Relaxed structures from a DFT study of Zn(C2H5)2 adsorbed on Mo(110) precovered with 3.6 C2H5 per nm²

They can include metastable forms and reference structures, such as a clean host or a free molecule. Learned potentials proposed many of the starting structures, and made any amorphous part.

A slab (C12H30Mo64Zn), relaxed in rev-vdW-DF2 with the first 32 atoms held:
107
Lattice="10.9074 0 0 -3.6358 10.2836 0 0 0 25" pbc="T T F"
Mo 0 0 6
Mo 2.727 0 6
Mo 5.454 0 6
Mo 8.181 0 6
Mo -0.909 2.571 6
Mo 1.818 2.571 6
Mo 4.545 2.571 6
Mo 7.272 2.571 6
Mo -1.818 5.142 6
Mo 0.909 5.142 6
Mo 3.636 5.142 6
Mo 6.363 5.142 6
Mo -2.727 7.713 6
Mo 0 7.713 6
Mo 2.727 7.713 6
Mo 5.454 7.713 6
Mo 0.909 1.285 8.226
Mo 3.636 1.285 8.226
Mo 6.363 1.285 8.226
Mo 9.089 1.285 8.226
Mo 0 3.856 8.226
Mo 2.727 3.856 8.226
Mo 5.454 3.856 8.226
Mo 8.181 3.856 8.226
Mo -0.909 6.427 8.226
Mo 1.818 6.427 8.226
Mo 4.545 6.427 8.226
Mo 7.272 6.427 8.226
Mo -1.818 8.998 8.226
Mo 0.909 8.998 8.226
Mo 3.636 8.998 8.226
Mo 6.363 8.998 8.226
Mo 8.179 0.001 10.443
Mo 6.379 5.135 10.434
Mo -0.897 10.27 10.434
Mo 0.011 0.007 10.453
Mo 5.458 0.007 10.452
Mo -0.908 2.593 10.456
Mo 1.821 2.582 10.482
Mo 4.542 2.573 10.456
Mo 7.266 2.564 10.452
Mo 0.898 5.149 10.517
Mo 3.626 5.135 10.482
Mo 9.086 5.147 10.484
Mo -2.719 7.707 10.475
Mo -0.007 7.715 10.485
Mo 2.706 7.705 10.456
Mo 5.45 7.7 10.453
Mo 0.879 1.279 12.549
Mo 4.541 6.458 12.549
Mo 6.423 1.243 12.634
Mo 9.086 1.227 12.599
Mo 3.688 1.282 12.605
Mo 5.475 3.81 12.606
Mo 8.14 3.878 12.606
Mo 0.875 9.03 12.605
Mo 3.69 9.021 12.599
Mo 6.404 8.969 12.556
Mo -0.042 3.817 12.702
Mo 2.74 3.848 12.681
Mo 7.206 6.421 12.695
Mo -0.947 6.454 12.682
Mo 1.842 6.479 12.702
Mo -1.836 9.062 12.704
C 7.595 0.414 14.402
C 4.014 2.947 14.356
C -1.349 4.465 14.451
C 0.796 7.496 14.451
H 8.691 0.72 14.577
H 4.048 1.837 14.613
H 0.409 3.082 14.644
H 5.072 3.284 14.613
H 2.685 6.3 14.645
H 4.036 9.563 14.576
H 8.498 4.111 14.659
Zn 7.968 7.856 14.739
H 0.776 8.614 14.659
H 2.229 4.208 14.77
H -1.382 5.517 14.814
H -0.207 7.175 14.813
H -1.11 9.911 14.915
H 6.652 5.462 14.952
C -0.375 3.636 15.271
C 3.042 3.635 15.307
C 1.901 6.854 15.272
H 0.284 0.666 15.454
H 4.926 7.233 15.477
C -1.853 9.374 15.543
H 5.798 0.593 15.644
C 6.841 0.948 15.637
H 6.829 2.05 15.644
C 6.909 6.341 15.578
H -0.875 2.81 15.799
H 2.513 7.601 15.8
H 2.503 2.911 15.938
H 3.544 4.386 15.936
H 0.2 4.243 15.987
H 1.52 6.11 15.987
C 0.863 0.11 16.214
C 5.638 6.873 16.242
H 7.635 5.962 16.321
H -1.247 8.816 16.281
H 7.316 0.611 16.577
H 1.425 0.851 16.814
H 5.122 6.098 16.84
H 5.838 7.724 16.914
H -3.508 9.921 16.886

A slab (C12H30Mo64Zn), relaxed in rev-vdW-DF2 with the first 32 atoms held:
107
Lattice="10.9074 0 0 -3.6358 10.2836 0 0 0 25" pbc="T T F"
Mo 0 0 6
Mo 2.727 0 6
Mo 5.454 0 6
Mo 8.181 0 6
Mo -0.909 2.571 6
Mo 1.818 2.571 6
Mo 4.545 2.571 6
Mo 7.272 2.571 6
Mo -1.818 5.142 6
Mo 0.909 5.142 6
Mo 3.636 5.142 6
Mo 6.363 5.142 6
Mo -2.727 7.713 6
Mo 0 7.713 6
Mo 2.727 7.713 6
Mo 5.454 7.713 6
Mo 0.909 1.285 8.226
Mo 3.636 1.285 8.226
Mo 6.363 1.285 8.226
Mo 9.089 1.285 8.226
Mo 0 3.856 8.226
Mo 2.727 3.856 8.226
Mo 5.454 3.856 8.226
Mo 8.181 3.856 8.226
Mo -0.909 6.427 8.226
Mo 1.818 6.427 8.226
Mo 4.545 6.427 8.226
Mo 7.272 6.427 8.226
Mo -1.818 8.998 8.226
Mo 0.909 8.998 8.226
Mo 3.636 8.998 8.226
Mo 6.363 8.998 8.226
Mo 4.554 2.568 10.439
Mo -1.804 5.144 10.445
Mo 1.819 10.279 10.436
Mo 0.004 0.01 10.493
Mo 2.715 0.006 10.455
Mo 8.206 0.01 10.459
Mo 1.81 2.564 10.499
Mo 7.235 2.586 10.471
Mo 9.994 2.578 10.502
Mo 0.902 5.141 10.475
Mo 3.643 5.117 10.476
Mo 6.367 5.138 10.464
Mo -0.001 7.712 10.456
Mo 2.728 7.703 10.451
Mo 5.455 7.724 10.457
Mo 8.177 7.717 10.451
Mo 2.751 3.865 12.546
Mo 3.621 1.2 12.614
Mo 6.297 1.248 12.562
Mo 9.036 1.278 12.607
Mo 4.587 6.447 12.583
Mo -0.954 6.452 12.621
Mo 7.281 6.458 12.58
Mo -1.774 8.972 12.634
Mo 0.923 8.975 12.576
Mo 3.608 9.003 12.61
Mo 0.884 1.25 12.704
Mo 0.023 3.898 12.7
Mo 8.197 3.929 12.654
Mo 1.873 6.463 12.68
Mo 6.307 8.981 12.689
Mo 5.492 3.808 12.831
C 2.138 0.351 14.386
H 4.679 4.703 14.436
C -1.17 4.834 14.377
C 6.089 7.277 14.362
C 2.104 8.223 14.387
H 0.737 3.669 14.636
H 5.107 6.767 14.616
H 3.063 8.788 14.64
H -1.463 9.523 14.646
H 3.187 0.691 14.659
H 0.214 1.448 14.719
H 8.691 4.466 14.655
H -1.206 5.939 14.655
H 2.175 5.948 14.671
H 6.873 6.541 14.72
H 6.085 9.542 14.666
Zn 7.011 2.552 14.802
H 1.31 8.93 14.766
C 5.281 3.967 15.108
C -0.151 4.107 15.231
C 2.052 6.945 15.226
C 6.185 8.538 15.216
C 1.124 1.044 15.283
H 3.595 2.638 15.402
H 5.912 4.658 15.697
H 7.147 8.584 15.748
H 1.554 1.905 15.812
H -0.593 3.257 15.763
H 1.099 6.872 15.77
H 0.358 4.772 15.944
H 2.886 6.894 15.947
H 5.358 8.607 15.942
H 0.669 0.36 16.015
C 4.249 3.288 16.002
H 9.121 0.715 16.287
H 3.604 4.027 16.516
H 6.559 1.011 16.704
C 7.284 1.845 16.66
H 4.723 2.672 16.78
C 8.672 1.35 17.066
H 9.366 2.187 17.237
H 6.924 2.603 17.377
H 8.657 0.76 18.001

A slab (C12H30Mo64Zn), relaxed in rev-vdW-DF2 with the first 32 atoms held:
107
Lattice="10.9074 0 0 -3.6358 10.2836 0 0 0 25" pbc="T T F"
Mo 0 0 6
Mo 2.727 0 6
Mo 5.454 0 6
Mo 8.181 0 6
Mo -0.909 2.571 6
Mo 1.818 2.571 6
Mo 4.545 2.571 6
Mo 7.272 2.571 6
Mo -1.818 5.142 6
Mo 0.909 5.142 6
Mo 3.636 5.142 6
Mo 6.363 5.142 6
Mo -2.727 7.713 6
Mo 0 7.713 6
Mo 2.727 7.713 6
Mo 5.454 7.713 6
Mo 0.909 1.285 8.226
Mo 3.636 1.285 8.226
Mo 6.363 1.285 8.226
Mo 9.089 1.285 8.226
Mo 0 3.856 8.226
Mo 2.727 3.856 8.226
Mo 5.454 3.856 8.226
Mo 8.181 3.856 8.226
Mo -0.909 6.427 8.226
Mo 1.818 6.427 8.226
Mo 4.545 6.427 8.226
Mo 7.272 6.427 8.226
Mo -1.818 8.998 8.226
Mo 0.909 8.998 8.226
Mo 3.636 8.998 8.226
Mo 6.363 8.998 8.226
Mo 8.18 0.006 10.449
Mo -0.894 2.582 10.448
Mo 7.297 2.58 10.423
Mo 2.717 0.006 10.493
Mo 1.817 2.568 10.48
Mo 4.535 2.552 10.452
Mo 0.917 5.144 10.458
Mo 3.644 5.141 10.475
Mo -1.807 5.155 10.46
Mo 6.35 5.156 10.47
Mo -2.729 7.718 10.473
Mo -0.016 7.726 10.465
Mo 2.725 7.697 10.454
Mo 5.457 7.707 10.475
Mo -3.63 10.274 10.48
Mo 1.811 10.282 10.451
Mo 9.004 1.236 12.597
Mo 0.918 1.318 12.626
Mo 6.295 1.319 12.607
Mo 8.199 3.788 12.577
Mo 2.823 3.893 12.597
Mo 5.505 3.864 12.598
Mo -0.825 6.38 12.611
Mo 1.782 6.49 12.617
Mo 0.995 9.027 12.626
Mo 3.685 9.005 12.592
Mo 3.65 1.298 12.7
Mo -0.047 3.821 12.679
Mo 4.557 6.41 12.718
Mo 7.26 6.489 12.658
Mo -1.867 8.995 12.7
Mo 6.337 9.018 12.658
C 4.892 0.47 14.417
C 2.954 5.678 14.397
C -1.979 7.288 14.356
C 5.123 9.865 14.408
H 8.582 0.707 14.551
C 0.562 2.766 14.625
H 4.052 9.465 14.559
H 5.937 0.831 14.672
H 0.773 1.642 14.681
H 3.076 1.772 14.661
H 2.913 4.585 14.672
H 1.932 6.075 14.704
H -1.215 6.499 14.672
H 7.937 6.82 14.666
H -1.912 9.537 14.703
H 1.276 9.66 14.71
Zn 6.874 4.487 14.829
H 4.97 6.662 14.781
H 1.509 3.193 15.006
C -1.734 8.524 15.217
C 3.89 1.242 15.268
C 3.999 6.349 15.291
H 9.418 2.604 15.419
H -0.697 8.542 15.581
C -0.514 3.033 15.694
H 3.597 7.274 15.728
H 6.167 8.384 15.662
C 5.866 9.443 15.691
H 4.373 2.06 15.82
H -0.67 4.117 15.818
H 6.771 10.054 15.814
H 3.326 0.599 15.958
H 4.352 5.681 16.092
H -2.426 8.578 16.072
H 5.241 9.586 16.591
H -0.22 2.628 16.682
C 6.994 4.744 16.802
H 8.068 4.715 17.058
H 6.643 5.761 17.052
H 6.566 2.672 17.375
H 5.144 3.727 17.407
C 6.228 3.694 17.613
H 6.348 3.827 18.703

A slab (C12H30Mo64Zn), relaxed in rev-vdW-DF2 with the first 32 atoms held:
107
Lattice="10.9074 0 0 -3.6358 10.2836 0 0 0 25" pbc="T T F"
Mo 0 0 6
Mo 2.727 0 6
Mo 5.454 0 6
Mo 8.181 0 6
Mo -0.909 2.571 6
Mo 1.818 2.571 6
Mo 4.545 2.571 6
Mo 7.272 2.571 6
Mo -1.818 5.142 6
Mo 0.909 5.142 6
Mo 3.636 5.142 6
Mo 6.363 5.142 6
Mo -2.727 7.713 6
Mo 0 7.713 6
Mo 2.727 7.713 6
Mo 5.454 7.713 6
Mo 0.909 1.285 8.226
Mo 3.636 1.285 8.226
Mo 6.363 1.285 8.226
Mo 9.089 1.285 8.226
Mo 0 3.856 8.226
Mo 2.727 3.856 8.226
Mo 5.454 3.856 8.226
Mo 8.181 3.856 8.226
Mo -0.909 6.427 8.226
Mo 1.818 6.427 8.226
Mo 4.545 6.427 8.226
Mo 7.272 6.427 8.226
Mo -1.818 8.998 8.226
Mo 0.909 8.998 8.226
Mo 3.636 8.998 8.226
Mo 6.363 8.998 8.226
Mo -0.902 2.575 10.44
Mo 2.714 7.724 10.431
Mo 1.812 10.277 10.44
Mo 2.72 0.003 10.465
Mo 8.181 0.001 10.452
Mo 1.826 2.567 10.488
Mo 4.564 2.576 10.456
Mo 7.276 2.572 10.46
Mo -1.812 5.144 10.463
Mo 0.906 5.144 10.454
Mo 3.636 5.146 10.485
Mo 6.353 5.13 10.468
Mo 0.006 7.71 10.456
Mo 5.45 7.71 10.479
Mo 8.183 7.695 10.456
Mo -3.628 10.278 10.472
Mo 9.12 1.206 12.593
Mo 3.633 1.274 12.633
Mo 6.279 1.334 12.619
Mo 8.198 3.772 12.6
Mo -0.023 3.896 12.601
Mo 2.73 3.867 12.635
Mo 4.574 6.45 12.587
Mo 7.277 6.473 12.637
Mo -1.807 9.035 12.62
Mo 0.971 8.963 12.588
Mo 0.928 1.273 12.683
Mo 5.459 3.884 12.713
Mo 1.771 6.394 12.655
Mo -0.995 6.46 12.681
Mo 6.345 8.986 12.652
Mo 3.652 9.055 12.653
C 2.164 0.468 14.417
C 6.714 3.002 14.397
C 1.544 4.689 14.382
C 5.172 9.812 14.405
H 1.303 5.819 14.517
H 8.877 0.655 14.618
H 0.315 1.754 14.644
H 0.498 4.249 14.568
C -2.204 6.791 14.605
H 4.041 9.643 14.568
H 3.199 0.871 14.678
H 6.671 1.904 14.679
H 7.778 3.296 14.656
H 4.933 4.367 14.658
H 7.574 6.58 14.66
H -1.393 9.678 14.73
Zn 2.311 7.987 14.789
H -2.172 7.844 14.948
C 1.106 1.183 15.25
C 5.729 3.781 15.252
H -1.602 4.863 15.487
H 6.908 8.945 15.467
H 2.868 3.416 15.613
C 5.824 9.09 15.603
C 2.344 4.381 15.668
C -1.581 5.938 15.726
H 5.379 8.09 15.709
H 6.222 4.567 15.843
H 3.106 5.161 15.817
H 0.517 0.483 15.854
H 1.532 1.956 15.901
H 5.133 3.126 15.905
H -0.53 6.224 15.891
H 1.696 4.369 16.563
H 5.674 9.639 16.551
H -2.111 6.089 16.685
C 2.323 8.194 16.769
H 1.291 10.13 16.779
H 3.054 10.266 16.799
H 1.475 7.615 17.174
H 3.239 7.742 17.184
C 2.209 9.667 17.18
H 2.19 9.801 18.276

A slab (C12H30Mo64Zn), relaxed in rev-vdW-DF2 with the first 32 atoms held:
107
Lattice="10.9074 0 0 -3.6358 10.2836 0 0 0 25" pbc="T T F"
Mo 0 0 6
Mo 2.727 0 6
Mo 5.454 0 6
Mo 8.181 0 6
Mo -0.909 2.571 6
Mo 1.818 2.571 6
Mo 4.545 2.571 6
Mo 7.272 2.571 6
Mo -1.818 5.142 6
Mo 0.909 5.142 6
Mo 3.636 5.142 6
Mo 6.363 5.142 6
Mo -2.727 7.713 6
Mo 0 7.713 6
Mo 2.727 7.713 6
Mo 5.454 7.713 6
Mo 0.909 1.285 8.226
Mo 3.636 1.285 8.226
Mo 6.363 1.285 8.226
Mo 9.089 1.285 8.226
Mo 0 3.856 8.226
Mo 2.727 3.856 8.226
Mo 5.454 3.856 8.226
Mo 8.181 3.856 8.226
Mo -0.909 6.427 8.226
Mo 1.818 6.427 8.226
Mo 4.545 6.427 8.226
Mo 7.272 6.427 8.226
Mo -1.818 8.998 8.226
Mo 0.909 8.998 8.226
Mo 3.636 8.998 8.226
Mo 6.363 8.998 8.226
Mo 2.708 0.015 10.443
Mo 8.16 0.013 10.436
Mo 0.89 5.155 10.445
Mo 6.342 5.157 10.44
Mo 0.002 0.004 10.476
Mo 5.455 0.005 10.476
Mo -0.9 2.566 10.459
Mo 1.814 2.567 10.477
Mo 4.552 2.566 10.461
Mo 7.267 2.569 10.474
Mo -1.816 5.146 10.477
Mo 3.637 5.147 10.476
Mo -2.717 7.707 10.46
Mo -0.003 7.709 10.478
Mo 2.734 7.706 10.462
Mo 5.449 7.71 10.476
Mo 3.652 1.324 12.618
Mo 9.106 1.321 12.607
Mo -0.026 3.822 12.617
Mo 5.423 3.833 12.614
Mo 2.677 3.89 12.566
Mo 8.133 3.893 12.557
Mo 1.839 6.463 12.619
Mo 7.292 6.464 12.613
Mo -1.844 8.964 12.615
Mo 0.861 9.034 12.563
Mo 3.606 8.973 12.615
Mo 6.315 9.031 12.556
Mo 0.915 1.273 12.705
Mo 6.374 1.284 12.699
Mo -0.899 6.419 12.709
Mo 4.553 6.427 12.707
C -0.332 2.109 14.409
C 5.175 2.159 14.406
C -2.12 7.271 14.416
C 3.348 7.304 14.416
H 7.041 0.898 14.635
H -0.286 5.959 14.641
H 5.205 6.025 14.639
H 1.49 0.79 14.663
H 4.138 1.785 14.681
H 9.519 1.78 14.662
H -0.314 3.201 14.705
H 5.142 3.261 14.677
H 2.32 6.931 14.708
H 7.745 6.917 14.683
H -2.123 8.367 14.699
H 3.318 8.408 14.676
C 6.233 1.453 15.244
C 4.416 6.609 15.249
C 0.657 1.32 15.257
C -1.09 6.522 15.251
H 0.171 0.5 15.807
H 5.024 7.326 15.821
H 0.001 9.697 15.832
H 5.81 0.656 15.873
H 1.211 1.973 15.948
H 6.82 2.159 15.852
H 2.136 4.138 15.925
H -1.545 5.723 15.856
H 3.999 5.84 15.912
H -0.497 7.199 15.882
C -0.14 9.84 16.922
C 2.18 4.187 17.028
H -1.144 9.433 17.146
Zn 3.425 1.486 17.237
H 4.322 3.827 17.201
H 2.216 5.258 17.3
H 1.22 3.8 17.407
H 0.921 7.987 17.475
H 1.947 9.427 17.492
C 3.378 3.409 17.595
C 0.928 9.067 17.71
H 3.428 3.543 18.69
H 0.784 9.158 18.797

A slab (C12H30Mo64Zn), relaxed in rev-vdW-DF2 with the first 32 atoms held:
107
Lattice="10.9074 0 0 -3.6358 10.2836 0 0 0 30" pbc="T T F"
Mo 0 0 6
Mo 2.727 0 6
Mo 5.454 0 6
Mo 8.181 0 6
Mo -0.909 2.571 6
Mo 1.818 2.571 6
Mo 4.545 2.571 6
Mo 7.272 2.571 6
Mo -1.818 5.142 6
Mo 0.909 5.142 6
Mo 3.636 5.142 6
Mo 6.363 5.142 6
Mo -2.727 7.713 6
Mo 0 7.713 6
Mo 2.727 7.713 6
Mo 5.454 7.713 6
Mo 0.909 1.285 8.226
Mo 3.636 1.285 8.226
Mo 6.363 1.285 8.226
Mo 9.089 1.285 8.226
Mo 0 3.856 8.226
Mo 2.727 3.856 8.226
Mo 5.454 3.856 8.226
Mo 8.181 3.856 8.226
Mo -0.909 6.427 8.226
Mo 1.818 6.427 8.226
Mo 4.545 6.427 8.226
Mo 7.272 6.427 8.226
Mo -1.818 8.998 8.226
Mo 0.909 8.998 8.226
Mo 3.636 8.998 8.226
Mo 6.363 8.998 8.226
Mo 2.707 0.014 10.444
Mo 8.161 0.013 10.44
Mo 0.889 5.157 10.441
Mo 6.342 5.156 10.442
Mo 0.002 0.004 10.477
Mo 5.455 0.004 10.476
Mo -0.9 2.565 10.459
Mo 1.815 2.567 10.476
Mo 4.553 2.564 10.462
Mo 7.268 2.568 10.475
Mo -1.817 5.146 10.475
Mo 3.638 5.146 10.476
Mo -2.718 7.707 10.463
Mo -0.004 7.71 10.476
Mo 2.736 7.706 10.461
Mo 5.451 7.71 10.476
Mo 3.654 1.32 12.617
Mo 9.109 1.321 12.611
Mo -0.026 3.827 12.611
Mo 5.424 3.829 12.617
Mo 2.682 3.888 12.56
Mo 8.133 3.89 12.555
Mo 1.835 6.462 12.615
Mo 7.288 6.464 12.617
Mo -1.844 8.97 12.618
Mo 0.864 9.031 12.56
Mo 3.609 8.971 12.615
Mo 6.318 9.03 12.56
Mo 0.914 1.282 12.706
Mo 6.369 1.284 12.703
Mo -0.905 6.422 12.705
Mo 4.548 6.425 12.706
C -0.314 2.15 14.406
C 5.162 2.139 14.418
C -2.116 7.273 14.42
C 3.329 7.286 14.414
H 7.035 0.876 14.619
H -0.287 5.945 14.617
H 1.523 0.852 14.659
H 4.13 1.771 14.703
H 9.551 1.794 14.676
H 5.144 3.24 14.689
H -0.326 3.25 14.678
H 5.17 5.99 14.651
H 2.287 6.93 14.686
H 7.748 6.922 14.69
H -2.112 8.368 14.707
H 3.318 8.386 14.687
C 6.224 1.42 15.238
C -1.083 6.509 15.237
C 0.716 1.419 15.255
C 4.365 6.553 15.255
H -1.54 5.707 15.838
H 0.259 0.63 15.872
H 5.802 0.614 15.854
H 1.304 2.11 15.879
H 6.814 2.115 15.854
H 3.914 5.759 15.871
H -0.477 7.17 15.873
H 4.957 7.24 15.879
H 0.05 9.402 16.203
H 2.471 0.15 16.969
C -0.252 9.854 17.167
H 4.168 0.295 17.439
H -1.266 8.101 17.977
C -0.472 8.809 18.272
H 0.438 8.2 18.413
Zn -0.959 9.59 19.989
H 2.04 1.21 21.495
C 2.21 0.137 21.687
H -2.399 10.017 22.012
H 4.237 0.366 22.512
C -0.38 10.243 22.799
H -0.225 9.183 23.051
H 2.956 0.47 23.729

A slab (C12H30Mo64Zn), relaxed in rev-vdW-DF2 with the first 32 atoms held:
107
Lattice="10.9074 0 0 -3.6358 10.2836 0 0 0 30" pbc="T T F"
Mo 0 0 6
Mo 2.727 0 6
Mo 5.454 0 6
Mo 8.181 0 6
Mo -0.909 2.571 6
Mo 1.818 2.571 6
Mo 4.545 2.571 6
Mo 7.272 2.571 6
Mo -1.818 5.142 6
Mo 0.909 5.142 6
Mo 3.636 5.142 6
Mo 6.363 5.142 6
Mo -2.727 7.713 6
Mo 0 7.713 6
Mo 2.727 7.713 6
Mo 5.454 7.713 6
Mo 0.909 1.285 8.226
Mo 3.636 1.285 8.226
Mo 6.363 1.285 8.226
Mo 9.089 1.285 8.226
Mo 0 3.856 8.226
Mo 2.727 3.856 8.226
Mo 5.454 3.856 8.226
Mo 8.181 3.856 8.226
Mo -0.909 6.427 8.226
Mo 1.818 6.427 8.226
Mo 4.545 6.427 8.226
Mo 7.272 6.427 8.226
Mo -1.818 8.998 8.226
Mo 0.909 8.998 8.226
Mo 3.636 8.998 8.226
Mo 6.363 8.998 8.226
Mo 2.708 0.013 10.443
Mo 8.161 0.014 10.441
Mo 0.891 5.155 10.444
Mo 6.344 5.155 10.443
Mo 0.002 0.005 10.476
Mo 5.456 0.005 10.477
Mo -0.9 2.565 10.46
Mo 1.815 2.567 10.477
Mo 4.553 2.565 10.461
Mo 7.267 2.567 10.477
Mo -1.815 5.146 10.477
Mo 3.638 5.146 10.477
Mo -2.718 7.706 10.459
Mo -0.003 7.708 10.477
Mo 2.735 7.706 10.46
Mo 5.45 7.709 10.476
Mo 3.654 1.321 12.618
Mo 9.106 1.321 12.614
Mo -0.026 3.825 12.618
Mo 5.426 3.828 12.618
Mo 2.683 3.888 12.562
Mo 8.137 3.887 12.559
Mo 1.839 6.463 12.618
Mo 7.292 6.463 12.614
Mo -1.844 8.968 12.614
Mo 0.866 9.03 12.56
Mo 3.608 8.972 12.614
Mo 6.32 9.029 12.557
Mo 0.912 1.28 12.707
Mo 6.366 1.284 12.708
Mo -0.903 6.423 12.708
Mo 4.551 6.427 12.706
C -0.31 2.125 14.417
C 5.147 2.145 14.417
C -2.118 7.282 14.418
C 3.346 7.297 14.415
H 1.526 0.814 14.634
H -0.278 5.984 14.646
H 5.197 6.009 14.634
H 6.982 0.845 14.657
H 4.106 1.79 14.691
H 9.551 1.776 14.681
H -0.306 3.22 14.703
H 5.136 3.245 14.691
H 2.314 6.929 14.7
H 7.75 6.924 14.69
H -2.126 8.381 14.691
H 3.326 8.399 14.68
C 0.714 1.362 15.247
C 4.405 6.585 15.246
C 6.182 1.413 15.261
C -1.08 6.546 15.255
H 0.252 0.55 15.83
H 5.011 7.29 15.837
H 5.728 0.625 15.883
H 1.302 2.023 15.898
H 6.775 2.102 15.881
H -1.529 5.751 15.87
H 3.976 5.805 15.891
H -0.484 7.231 15.878
H 2.836 3.777 16.427
C 2.756 3.757 17.53
H 3.404 1.687 17.746
H 1.693 3.594 17.77
H 4.711 2.858 17.863
H 3.011 4.766 17.89
C 3.66 2.682 18.154
Zn 3.583 2.576 20.102
C 3.502 2.494 22.045
H 2.442 2.567 22.343
H 3.829 1.486 22.355
H 5.401 3.491 22.528
H 4.01 4.583 22.505
C 4.331 3.565 22.772
H 4.244 3.478 23.867

A slab (C8H20Mo64), relaxed in rev-vdW-DF2 with the first 32 atoms held:
92
Lattice="10.9074 0 0 -3.6358 10.2836 0 0 0 25" pbc="T T F"
Mo 0 0 6
Mo 2.727 0 6
Mo 5.454 0 6
Mo 8.181 0 6
Mo -0.909 2.571 6
Mo 1.818 2.571 6
Mo 4.545 2.571 6
Mo 7.272 2.571 6
Mo -1.818 5.142 6
Mo 0.909 5.142 6
Mo 3.636 5.142 6
Mo 6.363 5.142 6
Mo -2.727 7.713 6
Mo 0 7.713 6
Mo 2.727 7.713 6
Mo 5.454 7.713 6
Mo 0.909 1.285 8.226
Mo 3.636 1.285 8.226
Mo 6.363 1.285 8.226
Mo 9.089 1.285 8.226
Mo 0 3.856 8.226
Mo 2.727 3.856 8.226
Mo 5.454 3.856 8.226
Mo 8.181 3.856 8.226
Mo -0.909 6.427 8.226
Mo 1.818 6.427 8.226
Mo 4.545 6.427 8.226
Mo 7.272 6.427 8.226
Mo -1.818 8.998 8.226
Mo 0.909 8.998 8.226
Mo 3.636 8.998 8.226
Mo 6.363 8.998 8.226
Mo 4.558 2.574 10.449
Mo 7.259 2.568 10.449
Mo 0.012 0 10.486
Mo 2.718 0.005 10.454
Mo 5.461 0.009 10.461
Mo 8.2 0.01 10.46
Mo -0.904 2.577 10.497
Mo 1.813 2.564 10.496
Mo -1.809 5.136 10.454
Mo 0.897 5.141 10.486
Mo 3.616 5.132 10.46
Mo 6.355 5.132 10.46
Mo 0.001 7.715 10.455
Mo 2.725 7.703 10.46
Mo 5.455 7.722 10.461
Mo 8.18 7.71 10.455
Mo 3.647 1.234 12.626
Mo 6.337 1.298 12.606
Mo 9.059 1.258 12.568
Mo 5.48 3.843 12.606
Mo 2.756 3.882 12.568
Mo 8.169 3.908 12.626
Mo -0.958 6.448 12.632
Mo 4.577 6.417 12.616
Mo 7.263 6.447 12.585
Mo -1.77 8.976 12.631
Mo 0.917 8.978 12.585
Mo 3.603 9.007 12.616
Mo 0.902 1.25 12.698
Mo 0.007 3.89 12.697
Mo 1.87 6.459 12.682
Mo 6.31 8.966 12.681
C 2.155 0.366 14.382
C -1.247 4.773 14.382
C 6.089 7.2 14.391
C 2.091 8.222 14.39
H -1.294 5.882 14.646
H 5.118 6.652 14.639
H 3.062 8.769 14.64
H -1.433 9.542 14.646
H 3.196 0.731 14.659
H 0.23 1.47 14.699
H 0.679 3.676 14.708
H 8.618 4.411 14.658
H 2.171 5.951 14.685
H 6.003 9.47 14.684
H 6.871 6.484 14.774
H 1.308 8.94 14.77
C 2.02 6.945 15.233
C 6.154 8.477 15.233
C 1.133 1.058 15.271
C -0.228 4.081 15.276
H 1.05 6.87 15.745
H 7.122 8.554 15.749
H 1.566 1.916 15.803
H -0.662 3.22 15.802
H 0.668 0.369 15.992
H 0.229 4.769 16.003
H 2.832 6.903 15.979
H 5.34 8.518 15.977
